Relaxed structures from a DFT study of the gas-phase protolysis TaCl5 + (CH3)2NNH2 → Ta(CH3N(CH3)NH)Cl4 + HCl

They can include metastable forms and fragments. Learned potentials proposed many of the starting structures.

A free molecule (2 C, 4 Cl, 7 H, 2 N and 1 Ta atoms, singlet), relaxed in ωB97X-D3(BJ):
16
pbc="F F F"
Ta -1.7 -0.015 0.506
C 1.147 -1.232 -0.388
H 2.209 -1.135 -0.105
H 1.066 -1.415 -1.468
H 0.685 -2.063 0.154
N 0.432 0.014 -0.071
C 1.032 1.191 -0.718
H 2.096 1.27 -0.435
H 0.945 1.073 -1.806
H 0.49 2.09 -0.409
N 0.059 0.179 1.27
H 0.756 0.301 1.99
Cl -2.958 0.204 2.432
Cl -1.919 -2.338 0.74
Cl -2.2 -0.371 -1.766
Cl -2.141 2.247 0.073

The reactants' complex (2 C, 5 Cl, 8 H, 2 N and 1 Ta atoms, singlet), relaxed in ωB97X-D3(BJ):
18
pbc="F F F"
Ta 0.864 1.25 -1.829
Cl 1.648 -0.889 -2.314
Cl 2.434 1.445 -0.151
Cl 1.99 2.359 -3.456
Cl -1.036 0.789 -3.13
Cl -0.267 3.078 -0.922
C -1.393 -0.442 1.79
H -2.064 0.43 1.752
H -1.117 -0.612 2.84
H -1.935 -1.335 1.414
N -0.18 -0.162 1.03
C 0.755 -1.278 1.087
H 0.317 -2.209 0.667
H 1.67 -1.036 0.535
H 1.016 -1.453 2.139
N -0.526 0.094 -0.335
H -1.319 0.732 -0.321
H -0.857 -0.761 -0.797
